Relaxed structures from a DFT study of a free-standing (110) film of 8 cation layers cut from polar orthorhombic (Pca21) HfO2; polar axis c, at +1.5% biaxial strain, bare

They can include metastable forms, forms that only their symmetry keeps from distorting, and reference structures, such as a clean host or a free molecule. Many lattices were held, and may come from another functional. Learned potentials proposed many of the starting structures, and made any amorphous part.

A bulk crystal (HfO2), relaxed in r2SCAN+rVV10 with the lattice of the film's plane held:
{"group": "P2_1", "cell": {"a": 5.023, "b": 5.114, "c": 5.246, "beta": 91.38}, "sites": [["Hf", "2a", 0.2652, 0.7464, 0.4671], ["Hf", "2a", 0.2692, 0.2484, 0.0331], ["O", "2a", 0.0682, 0.6033, 0.1339], ["O", "2a", 0.0691, 0.1063, 0.3656], ["O", "2a", 0.4613, 0.9977, 0.7314], ["O", "2a", 0.4619, 0.4959, 0.7677]]}

A film (16 Hf and 32 O atoms), relaxed in r2SCAN+rVV10:
48
Lattice="5.1137 0 0 0 7.3505 0 0 0 26.9" pbc="T T F"
O 2.919 0.876 7.021
O 0.056 5.321 7.011
O 2.492 5.426 7.202
O 0.423 1.802 7.544
Hf 1.254 3.725 7.461
Hf 1.352 7.106 7.487
O 3.081 3.312 8.296
Hf 3.808 1.456 8.736
Hf 3.84 5.306 8.715
O 5.086 7.015 9.072
O 0.495 4.118 9.202
O 2.52 7.073 9.199
O 5.106 1.815 10.535
O 3.097 4.717 10.57
O 2.532 1.927 10.669
Hf 1.245 0.101 10.864
Hf 1.296 3.6 11.021
O 0.555 5.601 11.421
O 3.113 7.131 11.879
Hf 3.835 1.75 12.327
Hf 3.825 5.307 12.45
O 0.533 0.664 12.739
O 5.1 3.443 12.657
O 2.556 3.574 12.764
O 5.113 5.646 14.135
O 3.089 1.205 14.159
O 2.544 5.776 14.241
Hf 1.268 3.912 14.448
Hf 1.279 0.119 14.571
O 0.556 2.089 15.018
O 3.113 3.618 15.475
Hf 3.853 5.619 15.876
Hf 3.802 1.768 16.034
O 5.09 7.292 16.229
O 0.541 4.502 16.328
O 2.549 0.054 16.363
O 5.078 2.147 17.699
O 3.053 5.1 17.696
O 2.529 2.205 17.826
Hf 1.252 0.413 18.162
Hf 1.284 3.914 18.182
O 0.525 5.907 18.601
O 2.984 0.066 19.352
Hf 3.91 2.114 19.412
Hf 3.812 5.494 19.437
O 5.05 3.794 19.695
O 0.364 0.995 19.877
O 2.615 3.898 19.889
